Relaxed crystal structures

ScZn2 (P63/mmc), relaxed in r2SCAN:
{"group": "P6_3/mmc", "cell": {"a": 5.217, "c": 8.41}, "sites": [["Sc", "4f", "1/3", "2/3", 0.0618], ["Zn", "2a", 0, 0, 0], ["Zn", "6h", 0.8292, 0.6584, 0.25]]}

Zr2MoTc3 (P63/mmc), relaxed in r2SCAN:
{"group": "P6_3/mmc", "cell": {"a": 5.326, "c": 8.474}, "sites": [["Zr", "4f", "1/3", "2/3", 0.0608], ["Mo", "2a", 0, 0, 0], ["Tc", "6h", 0.8279, 0.6558, 0.25]]}

Zr2MoTc3 (P63/mmc), relaxed in PBE:
{"group": "P6_3/mmc", "cell": {"a": 5.341, "c": 8.498}, "sites": [["Zr", "4f", "1/3", "2/3", 0.0611], ["Mo", "2a", 0, 0, 0], ["Tc", "6h", 0.828, 0.656, 0.25]]}
